Relaxed surfaces of MnCoN2 (I-42d)

Miller indices refer to the conventional cell with roughly a = 4.3 Å, c = 8.7 Å. A slab's termination, or an adsorbate's site, needn't be the most stable one. Unless it was free, the lattice is the bulk crystal's, which may come from another functional.

A (110) slab (6 Co, 6 Mn and 12 N atoms), relaxed in r2SCAN:
24
Lattice="5.341 0 0 -1.8309 5.0174 0 0 0 22.0176" pbc="T T F"
N 0.072 1.939 7.108
N 1.774 4.365 7.223
Mn 1.665 2.554 7.274
Co 5.174 0.175 7.509
N 2.636 1.825 8.666
Co 4.447 2.444 8.675
N -0.85 4.375 8.748
Mn 0.88 5.011 8.675
N 1.771 4.397 10.188
Mn 3.517 4.992 10.207
N -0.068 1.826 10.302
Co 1.754 2.469 10.262
N -0.984 4.335 11.716
N 2.687 1.888 11.829
Mn 4.433 2.484 11.81
Co 0.838 4.978 11.755
N 0.065 1.867 13.269
Mn 1.795 2.502 13.343
Co 3.532 4.953 13.343
N 1.72 4.334 13.351
Co 4.259 2.684 14.509
Mn 2.58 0.046 14.743
N 2.689 1.856 14.795
N -0.843 4.448 14.91

A (110) slab with H added as an adsorbate (12 Co, 1 H, 12 Mn and 24 N atoms, net moment 1 μB), relaxed in r2SCAN with the first 24 atoms held:
49
Lattice="3.5101 5.0174 0 -7.1719 5.0174 0 0 0 22.0176" pbc="T T F"
N 0.072 1.939 5.858
N -1.758 6.956 5.858
Mn 1.665 2.554 6.024
N -3.567 4.365 5.973
N 1.774 4.365 5.973
Mn -0.166 7.572 6.024
Co -0.167 0.175 6.259
Co -1.997 5.192 6.259
Co -0.894 2.444 7.425
Mn -4.461 5.011 7.425
Mn 0.88 5.011 7.425
N -4.536 6.842 7.416
N 0.805 6.842 7.416
Co -2.725 7.462 7.425
N -6.191 4.375 7.498
N -0.85 4.375 7.498
N -3.57 4.397 8.938
N 1.771 4.397 8.938
Mn -1.824 4.992 8.957
Co -5.418 7.486 9.012
Co -0.077 7.486 9.012
Mn -3.655 10.01 8.957
N -0.068 1.826 9.052
N -1.899 6.843 9.052
N -0.984 4.335 10.466
Co -4.512 4.981 10.49
Co 0.832 4.976 10.497
N -2.821 9.361 10.488
N -2.647 1.881 10.564
Mn -0.901 2.484 10.556
N -4.499 6.906 10.599
Mn -2.75 7.507 10.563
N 0.06 1.869 12.027
N -1.766 6.9 12.018
Mn -3.538 2.504 12.064
N -3.604 4.318 12.054
N 1.7 4.364 12.112
Co -1.82 4.973 12.081
Mn -5.39 7.551 12.1
Co -3.662 9.975 12.112
Co -1.097 2.697 13.25
Co -2.92 7.667 13.286
N -2.674 1.882 13.545
Mn -4.514 5.099 13.503
Mn 0.705 5.091 13.482
N -4.515 6.929 13.582
N -0.883 4.458 13.67
N -6.252 4.455 13.829
H -6.771 4.773 14.644

A (110) slab with S added as an adsorbate (12 Co, 12 Mn, 24 N and 1 S atoms), relaxed in r2SCAN with the first 24 atoms held:
49
Lattice="3.5101 5.0174 0 -7.1719 5.0174 0 0 0 22.0176" pbc="T T F"
N 0.072 1.939 5.858
N -1.758 6.956 5.858
Mn 1.665 2.554 6.024
N -3.567 4.365 5.973
N 1.774 4.365 5.973
Mn -0.166 7.572 6.024
Co -0.167 0.175 6.259
Co -1.997 5.192 6.259
Co -0.894 2.444 7.425
Mn -4.461 5.011 7.425
Mn 0.88 5.011 7.425
N -4.536 6.842 7.416
N 0.805 6.842 7.416
Co -2.725 7.462 7.425
N -6.191 4.375 7.498
N -0.85 4.375 7.498
N -3.57 4.397 8.938
N 1.771 4.397 8.938
Mn -1.824 4.992 8.957
Co -5.418 7.486 9.012
Co -0.077 7.486 9.012
Mn -3.655 10.01 8.957
N -0.068 1.826 9.052
N -1.899 6.843 9.052
N -0.934 4.348 10.442
Co -4.531 4.995 10.48
Co 0.885 4.962 10.534
Mn -2.744 7.519 10.545
N -2.821 9.362 10.484
N -2.647 1.865 10.564
Mn -0.891 2.489 10.573
N -4.498 6.926 10.595
Mn -3.545 2.494 12.036
N -3.65 4.312 12.037
Co -1.856 4.967 11.964
N -1.763 6.899 11.98
N 0.032 1.86 12.099
Mn 1.74 2.531 12.084
N 1.799 4.343 12.145
Co -3.562 9.946 12.19
Co -1.147 2.791 13.246
Mn 0.579 5.015 13.441
Mn -4.496 5.07 13.497
N -4.611 6.879 13.502
N 0.839 6.872 13.459
Co -2.817 7.403 13.522
N -5.993 4.219 13.607
N -1.203 4.552 13.903
S -2.427 5.367 14.747

A (110) slab (12 Co, 12 Mn and 24 N atoms), relaxed in r2SCAN with the first 24 atoms held:
48
Lattice="3.5101 5.0174 0 -7.1719 5.0174 0 0 0 22.0176" pbc="T T F"
N 0.072 1.939 5.858
N -1.758 6.956 5.858
Mn 1.665 2.554 6.024
N -3.567 4.365 5.973
N 1.774 4.365 5.973
Mn -0.166 7.572 6.024
Co -0.167 0.175 6.259
Co -1.997 5.192 6.259
Co -0.894 2.444 7.425
Mn -4.461 5.011 7.425
Mn 0.88 5.011 7.425
N -4.536 6.842 7.416
N 0.805 6.842 7.416
Co -2.725 7.462 7.425
N -6.191 4.375 7.498
N -0.85 4.375 7.498
N -3.57 4.397 8.938
N 1.771 4.397 8.938
Mn -1.824 4.992 8.957
Co -5.418 7.486 9.012
Co -0.077 7.486 9.012
Mn -3.655 10.01 8.957
N -0.068 1.826 9.052
N -1.899 6.843 9.052
N -0.986 4.331 10.466
Co -4.503 4.973 10.506
Co 0.836 4.972 10.504
N -2.815 9.35 10.465
N -2.655 1.882 10.577
Mn -0.909 2.48 10.561
N -4.484 6.9 10.576
Mn -2.739 7.499 10.561
N 0.064 1.857 12.018
N -1.767 6.875 12.019
Mn -3.546 2.491 12.092
N -3.62 4.323 12.101
N 1.719 4.324 12.1
Co -1.81 4.944 12.095
Mn -5.378 7.51 12.089
Co -3.643 9.961 12.092
Co -1.085 2.67 13.258
Co -2.916 7.689 13.259
Mn -4.594 5.051 13.491
Mn 0.75 5.052 13.493
N -4.488 6.862 13.542
N 0.855 6.863 13.545
N -6.186 4.434 13.657
N -0.842 4.434 13.659
